Relaxed structures: Rb2SbF5

In Rb2SbF5, one Sb atom in 4 was replaced by Mg, Ge or Pb. All runs used one cell of 32 atoms, in which the atoms and the lattice relaxed.

Rb2SbF5 (Cmcm), relaxed in HSE06:
{"group": "Cmcm", "cell": {"a": 6.491, "b": 14.499, "c": 6.829}, "sites": [["F", "4c", 0, 0.2701, 0.25], ["F", "16h", 0.2269, 0.3793, 0.0403], ["Rb", "4c", 0, 0.0702, 0.25], ["Rb", "4c", 0, 0.2543, 0.75], ["Sb", "4c", 0, 0.4051, 0.25]]}

Rb2SbF5 (Cmcm), relaxed in r2SCAN+rVV10:
{"group": "Cmcm", "cell": {"a": 6.352, "b": 13.325, "c": 6.772}, "sites": [["F", "4c", 0, 0.2656, 0.25], ["F", "16h", 0.2334, 0.3833, 0.0412], ["Rb", "4c", 0, 0.0533, 0.25], ["Rb", "4c", 0, 0.2601, 0.75], ["Sb", "4c", 0, 0.4127, 0.25]]}

Mg substituting for Sb in Rb2SbF5 (Cmcm), 1 in 4, spin-polarized, relaxed in HSE06:
32
Lattice="3.203 -7.3678 0.1652 6.3561 -0.1818 6.6572 -6.4843 -0.1875 6.7761" pbc="T T T"
Rb 0.003 -1.35 1.871
F 0.302 -4.276 2.294
F 1.484 -6.559 2.83
F 4.88 -5.381 3.071
F -1.863 -2.269 3.644
F 1.552 -1.34 4.275
Rb 3.339 -6.396 5.132
Sb -3.221 -1.665 5.088
Rb 0.058 -3.916 5.175
Mg 3.204 -1.767 5.158
F 2.773 -3.542 5.681
F 4.77 -1.414 6.233
F -1.773 -2.204 6.492
F -4.678 -1.889 6.579
F 7.684 -5.65 6.828
F 2.261 -0.485 6.841
F -1.476 -5.734 6.941
F 5.078 -5.207 7.034
F 1.458 -6.192 7.181
Sb 6.328 -6.245 8.163
F 0.092 -4.294 8.355
Rb -3.236 -3.809 8.366
Sb -0.169 -6.25 8.491
Rb 2.947 -3.987 8.487
Rb -0.246 -1.195 8.466
F 4.795 -6.335 9.479
F 1.273 -5.963 9.948
F -2.166 -2.065 10.346
F 1.579 -2.037 10.348
Rb -0.209 -3.811 11.669
F 2.886 -3.788 11.765
Rb 3.006 -6.964 11.884

Mg substituting for Sb in Rb2SbF5 (Cmcm), 1 in 4, spin-polarized, relaxed in PBEsol:
32
Lattice="3.1783 -7.1852 0.1932 6.3121 -0.2021 6.5993 -6.4408 -0.2142 6.7182" pbc="T T T"
Rb 0.008 -1.317 1.869
F 0.351 -4.128 2.313
F 1.385 -6.502 2.903
F 4.792 -5.277 3.072
F -1.815 -2.27 3.614
F 1.547 -1.34 4.197
Sb -3.179 -1.614 5.042
Rb 3.308 -6.275 5.117
Rb 0.054 -3.873 5.141
Mg 3.178 -1.744 5.14
F 2.744 -3.532 5.636
F 4.726 -1.393 6.255
F -1.735 -2.166 6.462
F -4.662 -1.786 6.538
F 7.695 -5.524 6.786
F 2.198 -0.558 6.772
F -1.489 -5.629 6.877
F 5.044 -5.05 6.949
F 1.44 -6.092 7.106
Sb 6.287 -6.12 8.102
F 0.072 -4.179 8.32
Rb -3.201 -3.709 8.307
Sb -0.188 -6.158 8.433
Rb 2.908 -3.918 8.42
Rb -0.247 -1.159 8.401
F 4.734 -6.191 9.417
F 1.282 -5.878 9.89
F 1.564 -1.988 10.235
F -2.095 -2.02 10.293
Rb -0.17 -3.769 11.558
F 2.836 -3.769 11.687
Rb 2.985 -6.907 11.801

Mg substituting for Sb in Rb2SbF5 (Cmcm), 1 in 4, spin-polarized, relaxed in r2SCAN:
32
Lattice="3.2225 -6.9853 0.2193 6.3577 -0.237 6.6789 -6.3991 -0.1747 6.7172" pbc="T T T"
Rb 0.1 -1.088 1.843
F 0.222 -3.919 2.176
F 1.496 -6.022 2.9
F 4.841 -5.245 3.156
F -1.703 -1.982 3.658
F 1.66 -1.435 4.154
Rb 0.109 -3.827 5.104
Sb -3.136 -1.518 5.082
Rb 3.317 -6.279 5.191
Mg 3.233 -1.725 5.229
F 2.871 -3.545 5.603
F 4.731 -1.406 6.428
F -1.711 -2.105 6.482
F -4.604 -1.885 6.524
F 7.699 -5.397 6.845
F 2.197 -0.683 6.786
F -1.455 -5.52 7.021
F 5.059 -5.076 7.014
F 1.498 -5.827 7.179
Sb 6.357 -5.996 8.182
F 0.088 -4.035 8.423
Rb 3.046 -3.688 8.442
Rb -0.17 -1.161 8.449
Sb -0.082 -6.01 8.518
Rb -3.196 -3.57 8.527
F 4.857 -6.037 9.53
F 1.372 -5.659 9.948
F 1.687 -1.925 10.33
F -1.928 -1.858 10.447
F 3.045 -3.706 11.641
Rb -0.1 -3.706 11.658
Rb 3.098 -6.689 11.855

Ge substituting for Sb in Rb2SbF5 (Cmcm), 1 in 4, spin-polarized, relaxed in HSE06:
32
Lattice="3.1971 -7.1859 0 6.3932 -0.0005 6.812 -6.3932 0.0005 6.812" pbc="T T T"
Rb -0.002 -0.967 1.708
F 1.494 -5.526 3.144
F 4.947 -5.377 3.115
F -1.723 -1.735 3.681
F 1.838 -1.603 3.778
Rb 3.302 -6.331 5.109
Rb 0.012 -3.713 5.109
Rb 6.377 -3.654 5.109
F 3.193 -3.363 5.109
F -3.201 -3.316 5.109
Ge 3.198 -1.566 5.109
Sb -3.199 -1.361 5.109
F 1.838 -1.603 6.44
F 4.56 -1.612 6.441
F -4.676 -1.737 6.543
F -1.723 -1.735 6.537
F -1.491 -5.519 7.076
F 1.494 -5.526 7.074
F 4.947 -5.377 7.103
F 7.843 -5.387 7.106
F 0.007 -3.871 8.397
Sb 0.001 -5.835 8.505
Sb 6.394 -5.836 8.525
Rb -3.2 -3.515 8.523
Rb 3.194 -3.516 8.507
Rb -0.002 -0.967 8.51
F 6.4 -3.871 8.633
F 1.45 -5.386 9.925
F 4.902 -5.52 9.954
F 1.717 -1.738 10.487
F -1.833 -1.611 10.589
Rb 3.097 -6.301 11.921

Ge substituting for Sb in Rb2SbF5 (Cmcm), 1 in 4, spin-polarized, relaxed in PBEsol:
32
Lattice="3.1725 -6.9441 0 6.3404 -0.0021 6.7563 -6.3404 0.0021 6.7563" pbc="T T T"
Rb -0.001 -0.829 1.694
F 0.008 -3.695 1.807
F 1.508 -5.369 3.138
F 4.876 -5.226 3.1
F -1.683 -1.645 3.636
F 1.799 -1.524 3.724
Rb 3.276 -6.207 5.067
Rb 0.006 -3.603 5.067
Rb 6.332 -3.553 5.067
F 3.17 -3.311 5.067
F -3.176 -3.244 5.067
Ge 3.174 -1.502 5.067
Sb -3.174 -1.272 5.067
F 1.799 -1.524 6.41
F 4.551 -1.532 6.412
F -4.665 -1.646 6.505
F -1.683 -1.645 6.499
F -1.502 -5.362 6.997
F 1.508 -5.369 6.997
F 4.876 -5.226 7.035
F 7.809 -5.236 7.035
F 0.008 -3.695 8.327
Sb 0.002 -5.675 8.433
Rb -3.172 -3.377 8.448
Rb 3.169 -3.379 8.443
Rb -0.001 -0.829 8.44
Sb 6.342 -5.677 8.458
F 4.838 -5.364 9.894
F 1.468 -5.233 9.855
F 1.675 -1.648 10.385
F -1.789 -1.529 10.479
Rb 3.072 -6.177 11.824

Ge substituting for Sb in Rb2SbF5 (Cmcm), 1 in 4, spin-polarized, relaxed in r2SCAN:
32
Lattice="3.1586 -6.8423 0 6.3138 -0.0015 6.7978 -6.3138 0.0015 6.7978" pbc="T T T"
Rb -0.001 -0.777 1.703
F 1.498 -5.272 3.134
F 4.855 -5.176 3.099
F -1.676 -1.618 3.681
F 1.798 -1.517 3.77
Rb 3.251 -6.148 5.098
Rb 0.013 -3.57 5.098
Rb 6.301 -3.534 5.098
F 3.164 -3.26 5.098
F -3.167 -3.187 5.098
Ge 3.161 -1.463 5.098
Sb -3.161 -1.227 5.098
F 1.798 -1.517 6.427
F 4.524 -1.516 6.428
F -4.646 -1.614 6.521
F -1.676 -1.618 6.515
F -1.494 -5.265 7.065
F 1.498 -5.272 7.063
F 4.855 -5.176 7.098
F 7.776 -5.179 7.1
F 0.005 -3.647 8.409
Sb 0.001 -5.617 8.484
Sb 6.315 -5.619 8.51
Rb -3.158 -3.288 8.509
Rb 3.156 -3.289 8.486
Rb -0.001 -0.777 8.493
F 6.319 -3.648 8.585
F 4.82 -5.267 9.929
F 1.462 -5.177 9.894
F 1.668 -1.616 10.473
F -1.79 -1.515 10.566
Rb 3.068 -6.112 11.896

Pb substituting for Sb in Rb2SbF5 (Cmcm), 1 in 4, spin-polarized, relaxed in HSE06:
32
Lattice="3.2745 -7.2084 0 6.5388 -0.0046 6.8609 -6.5388 0.0046 6.8609" pbc="T T T"
Rb 0.01 -0.926 1.71
F 1.491 -5.475 3.106
F 5.08 -5.506 3.188
F -1.781 -1.735 3.713
F 1.694 -1.628 3.659
Rb 3.235 -6.286 5.146
Rb 0.003 -3.676 5.146
Rb 6.533 -3.657 5.146
F 3.273 -3.549 5.146
F -3.246 -3.33 5.146
Pb 3.265 -1.461 5.146
Sb -3.259 -1.371 5.146
F -4.729 -1.748 6.58
F -1.781 -1.735 6.579
F 1.694 -1.628 6.632
F 4.84 -1.604 6.63
F 5.08 -5.506 7.104
F 7.995 -5.484 7.093
F -1.49 -5.489 7.174
F 1.491 -5.475 7.185
Sb 6.542 -5.855 8.549
Sb 0.003 -5.851 8.603
F -0.011 -3.894 8.601
F 6.528 -3.899 8.551
Rb 3.277 -3.55 8.591
Rb -3.262 -3.545 8.561
Rb 0.01 -0.926 8.582
F 5.049 -5.493 9.978
F 1.456 -5.479 10.059
F -1.699 -1.6 10.522
F 1.81 -1.752 10.572
Rb 3.294 -6.22 12.007

Pb substituting for Sb in Rb2SbF5 (Cmcm), 1 in 4, spin-polarized, relaxed in PBEsol:
32
Lattice="3.2418 -6.9457 0 6.4809 -0.0012 6.7987 -6.4809 0.0012 6.7987" pbc="T T T"
Rb 0.005 -0.769 1.696
F 1.512 -5.331 3.088
F 5.013 -5.324 3.184
F 1.642 -1.549 3.608
F -1.74 -1.639 3.661
Rb 3.211 -6.167 5.099
Rb 0.005 -3.564 5.099
F 3.232 -3.468 5.099
Rb 6.473 -3.526 5.099
F -3.225 -3.251 5.099
Pb 3.232 -1.364 5.099
Sb -3.231 -1.277 5.099
F -4.719 -1.639 6.539
F -1.74 -1.639 6.538
F 1.642 -1.549 6.59
F 4.825 -1.526 6.589
F 5.013 -5.324 7.014
F 7.948 -5.304 7.008
F -1.51 -5.337 7.1
F 1.512 -5.331 7.111
Sb 0.002 -5.68 8.532
Sb 6.483 -5.681 8.464
F -0.008 -3.709 8.506
F 6.473 -3.71 8.491
Rb -3.236 -3.395 8.49
Rb 3.245 -3.396 8.507
Rb 0.005 -0.769 8.502
F 4.971 -5.338 9.896
F 1.467 -5.303 9.989
F -1.656 -1.525 10.408
F 1.762 -1.641 10.458
Rb 3.262 -6.105 11.898

Pb substituting for Sb in Rb2SbF5 (Cmcm), 1 in 4, spin-polarized, relaxed in r2SCAN:
32
Lattice="3.2263 -6.8411 0 6.461 0.0039 6.8236 -6.461 -0.0039 6.8236" pbc="T T T"
Rb 0 -0.72 1.704
F 1.498 -5.236 3.081
F 5 -5.264 3.186
F 1.633 -1.542 3.639
F -1.742 -1.615 3.694
Rb 3.188 -6.118 5.118
Rb 0.006 -3.543 5.118
Rb 6.449 -3.491 5.118
F 3.232 -3.402 5.118
F -3.228 -3.192 5.118
Pb 3.219 -1.306 5.118
Sb -3.225 -1.23 5.118
F -4.708 -1.604 6.542
F -1.742 -1.615 6.542
F 1.633 -1.542 6.597
F 4.81 -1.506 6.594
F 5 -5.264 7.05
F 7.92 -5.241 7.049
F -1.503 -5.242 7.15
F 1.498 -5.236 7.154
Sb 6.461 -5.619 8.496
F 6.45 -3.659 8.494
Rb -3.23 -3.311 8.534
Rb 3.231 -3.307 8.525
Rb 0 -0.72 8.532
Sb 0 -5.623 8.563
F -0.011 -3.663 8.565
F 4.958 -5.238 9.909
F 1.459 -5.245 10.01
F 1.753 -1.6 10.517
F -1.651 -1.51 10.465
Rb 3.265 -6.057 11.941

Pb substituting for Sb in Rb2SbF5 (Cmcm), 1 in 4, spin-polarized, relaxed in r2SCAN+rVV10:
32
Lattice="3.2066 -6.6773 0 6.4175 0.0022 6.7658 -6.4175 -0.0022 6.7658" pbc="T T T"
Rb 0.003 -0.659 1.691
F 1.496 -5.112 3.061
F 4.964 -5.152 3.172
F 1.615 -1.516 3.604
F -1.722 -1.57 3.656
Rb 3.163 -6.02 5.074
Rb 0.004 -3.479 5.074
Rb 6.401 -3.417 5.074
F 3.221 -3.335 5.074
F -3.207 -3.136 5.074
Sb -3.203 -1.176 5.074
Pb 3.195 -1.241 5.074
F -4.684 -1.556 6.492
F -1.722 -1.57 6.493
F 1.615 -1.516 6.545
F 4.785 -1.465 6.543
F 4.964 -5.152 6.977
F 7.877 -5.122 6.983
F -1.502 -5.117 7.088
F 1.496 -5.112 7.087
Sb 6.419 -5.508 8.424
F 6.406 -3.548 8.417
Rb 3.213 -3.21 8.445
Sb 0.002 -5.51 8.49
F -0.012 -3.55 8.498
Rb -3.204 -3.212 8.469
Rb 0.003 -0.659 8.458
F 4.916 -5.115 9.827
F 1.459 -5.124 9.931
F 1.733 -1.554 10.422
F -1.633 -1.467 10.372
Rb 3.243 -5.956 11.84
